Relaxed surfaces of Y2GaSn (Amm2)

Miller indices refer to the conventional cell with roughly a = 4.1 Å, b = 4.5 Å, c = 11.1 Å. A slab's termination, or an adsorbate's site, needn't be the most stable one. Unless it was free, the lattice is the bulk crystal's, which may come from another functional.

A (100) slab with SnY beyond the crystal's formula (Ga3Sn4Y7), relaxed in r2SCAN+rVV10:
14
Lattice="4.4482 0 0 2.2241 5.5396 0 0 0 27.6904" pbc="T T F"
Sn 2.224 0.826 7.477
Y 2.224 4.108 7.703
Y 4.448 1.618 9.68
Ga 4.448 4.668 9.67
Sn 2.224 0.916 11.769
Y 2.224 4.069 11.786
Y 4.448 1.596 13.845
Ga 4.448 4.613 13.845
Sn 2.224 0.916 15.921
Y 2.224 4.069 15.904
Y 4.448 1.618 18.011
Ga 4.448 4.668 18.021
Y 2.224 4.108 19.988
Sn 2.224 0.826 20.213

A (100) slab with GaSn beyond the crystal's formula (Ga8Sn8Y14), relaxed in r2SCAN+rVV10:
30
Lattice="5.9694 0 0 2.6547 8.2559 0 0 0 31.8206" pbc="T T F"
Ga 2.111 0.837 8.885
Sn 4.397 6.506 9.519
Sn 6.099 2.501 9.571
Y 7.417 7.89 9.737
Y 3.141 3.543 9.76
Y 5.977 4.8 11.728
Ga 2.779 5.939 11.723
Ga 4.47 1.786 11.804
Y 1.652 0.66 11.881
Y 3.1 3.651 13.83
Sn 4.492 6.572 13.841
Sn 6.156 2.501 13.862
Y 7.424 7.776 13.87
Y 1.647 0.655 15.91
Ga 4.415 1.796 15.91
Y 5.954 4.8 15.91
Ga 2.779 5.906 15.91
Sn 6.156 2.501 17.958
Y 3.1 3.651 17.99
Sn 4.492 6.572 17.98
Y 7.424 7.776 17.95
Y 1.652 0.66 19.94
Ga 4.47 1.786 20.016
Y 5.977 4.8 20.092
Ga 2.779 5.939 20.098
Y 3.141 3.543 22.06
Y 7.417 7.89 22.083
Sn 6.099 2.501 22.249
Sn 4.397 6.506 22.302
Ga 2.111 0.837 22.936

A (100) slab with Ga4Y2 beyond the crystal's formula (Ga10Sn6Y14), relaxed in r2SCAN+rVV10:
30
Lattice="4.4482 0 0 0 11.0792 0 0 0 31.8206" pbc="T T F"
Ga 0 1.964 8.978
Sn 0 6.47 9.537
Y 2.224 4.068 9.638
Ga 2.224 0.857 9.725
Y 0 9.769 9.853
Ga 0 4.749 11.709
Y 2.224 7.191 11.695
Ga 2.224 10.26 11.75
Y 0 1.725 11.879
Y 2.224 4.132 13.843
Sn 0 6.537 13.812
Y 0 9.684 13.814
Sn 2.224 0.969 13.887
Y 0 1.696 15.91
Ga 0 4.687 15.91
Y 2.224 7.166 15.91
Ga 2.224 10.163 15.91
Sn 2.224 0.969 17.934
Y 2.224 4.132 17.977
Sn 0 6.537 18.008
Y 0 9.684 18.006
Y 0 1.725 19.941
Ga 0 4.749 20.111
Y 2.224 7.191 20.125
Ga 2.224 10.26 20.071
Y 0 9.769 21.968
Ga 2.224 0.857 22.096
Y 2.224 4.068 22.182
Sn 0 6.47 22.283
Ga 0 1.964 22.842

A (100) slab with Sn3Y3 beyond the crystal's formula (Ga2Sn5Y7), relaxed in r2SCAN+rVV10:
14
Lattice="4.4482 0 0 2.2241 5.5396 0 0 0 27.6904" pbc="T T F"
Sn 4.448 4.74 7.388
Y 4.448 1.507 7.6
Sn 2.224 0.939 9.713
Y 2.224 4.056 9.765
Y 4.448 1.609 11.81
Ga 4.448 4.606 11.784
Sn 2.224 0.897 13.845
Y 2.224 4.059 13.845
Y 4.448 1.609 15.881
Ga 4.448 4.606 15.907
Y 2.224 4.056 17.926
Sn 2.224 0.939 17.977
Y 4.448 1.507 20.091
Sn 4.448 4.74 20.302

A (100) slab with GaSn beyond the crystal's formula (Ga8Sn8Y14), relaxed in r2SCAN+rVV10:
30
Lattice="4.4482 0 0 0 11.0792 0 0 0 31.8206" pbc="T T F"
Ga 0 2.445 8.868
Sn 2.224 0.892 9.424
Y 2.224 4.305 9.626
Sn 0 6.607 9.603
Y 0 9.757 9.859
Ga 0 4.786 11.707
Y 0 1.775 11.832
Y 2.224 7.294 11.753
Ga 2.224 10.352 11.78
Sn 0 6.611 13.832
Y 0 9.778 13.842
Sn 2.224 1.087 13.871
Y 2.224 4.221 13.854
Y 0 1.78 15.91
Ga 0 4.776 15.91
Y 2.224 7.271 15.91
Ga 2.224 10.28 15.91
Sn 2.224 1.087 17.949
Y 2.224 4.221 17.967
Sn 0 6.611 17.989
Y 0 9.778 17.979
Y 0 1.775 19.989
Ga 2.224 10.352 20.04
Ga 0 4.786 20.114
Y 2.224 7.294 20.068
Y 0 9.757 21.961
Y 2.224 4.305 22.195
Sn 0 6.607 22.217
Sn 2.224 0.892 22.397
Ga 0 2.445 22.953

A (100) slab with Sn4Y4 beyond the crystal's formula (Ga4Sn8Y12), relaxed in r2SCAN+rVV10:
24
Lattice="5.9694 0 0 2.6547 8.2559 0 0 0 31.8206" pbc="T T F"
Sn 4.486 1.597 9.579
Y 1.561 0.691 9.818
Sn 4.362 6.524 11.622
Sn 6.155 2.582 11.726
Y 3.17 3.621 11.779
Y 7.342 7.754 11.955
Y 1.648 0.649 13.809
Y 5.921 4.837 13.849
Ga 2.791 5.895 13.837
Ga 4.477 1.807 13.865
Sn 6.174 2.488 15.91
Y 3.103 3.648 15.91
Sn 4.497 6.635 15.91
Y 7.417 7.78 15.91
Y 1.648 0.649 18.012
Ga 4.477 1.807 17.956
Y 5.921 4.837 17.972
Ga 2.791 5.895 17.984
Y 7.342 7.754 19.866
Y 3.17 3.621 20.042
Sn 6.155 2.582 20.095
Sn 4.362 6.524 20.198
Y 1.561 0.691 22.003
Sn 4.486 1.597 22.242
